Relaxed structures: FeNiF6

In FeNiF6, every Fe atom was replaced by Ru or Os. Each began in the structure of FeNiF6, and the atoms and the lattice relaxed within its symmetry.

FeNiF6 (R-3), spin-polarized, relaxed in MS-PBEl (VASP):
{"group": "R-3", "cell": {"a": 5.186, "c": 13.222}, "sites": [["F", "18f", 0.0019, 0.4131, 0.7494], ["Fe", "3a", 0, 0, 0], ["Ni", "3b", 0, 0, 0.5]]}

RuNiF6 (R-3), spin-polarized, relaxed in PBEsol (GPAW):
{"group": "R-3", "cell": {"a": 4.965, "c": 13.509}, "sites": [["F", "18f", 0.0074, 0.6421, 0.7496], ["Ni", "3b", 0, 0, 0.5], ["Ru", "3a", 0, 0, 0]]}

RuNiF6 (R-3), spin-polarized, relaxed in MS-PBEl (VASP):
{"group": "R-3", "cell": {"a": 5.166, "c": 13.693}, "sites": [["F", "18f", 0.0077, 0.3839, 0.749], ["Ni", "3b", 0, 0, 0.5], ["Ru", "3a", 0, 0, 0]]}

OsNiF6 (R-3), spin-polarized, relaxed in PBEsol (GPAW):
{"group": "R-3", "cell": {"a": 5.007, "c": 13.657}, "sites": [["F", "18f", 0.0095, 0.6438, 0.7493], ["Ni", "3b", 0, 0, 0.5], ["Os", "3a", 0, 0, 0]]}

OsNiF6 (R-3), spin-polarized, relaxed in MS-PBEl (VASP):
{"group": "R-3", "cell": {"a": 5.18, "c": 13.817}, "sites": [["F", "18f", 0.008, 0.6282, 0.7494], ["Ni", "3b", 0, 0, 0.5], ["Os", "3a", 0, 0, 0]]}

RuNiF6 (R-3), held on the lattice of FeNiF6, spin-polarized, relaxed in r2SCAN (VASP):
{"group": "R-3", "cell": {"a": 4.948, "c": 13.135}, "sites": [["F", "18f", 0.0067, 0.3525, 0.75], ["Ni", "3b", 0, 0, 0.5], ["Ru", "3a", 0, 0, 0]]}

RuNiF6 (R-3), held on the lattice of FeNiF6, spin-polarized, relaxed in PBEsol (GPAW):
{"group": "R-3", "cell": {"a": 4.992, "c": 13.134}, "sites": [["F", "18f", 0.0077, 0.6454, 0.75], ["Ni", "3b", 0, 0, 0.5], ["Ru", "3a", 0, 0, 0]]}

RuNiF6 (R-3), held on the lattice of FeNiF6, spin-polarized, relaxed in MS-PBEl (VASP):
{"group": "R-3", "cell": {"a": 5.186, "c": 13.221}, "sites": [["F", "18f", 0.0084, 0.6299, 0.7497], ["Ni", "3b", 0, 0, 0.5], ["Ru", "3a", 0, 0, 0]]}
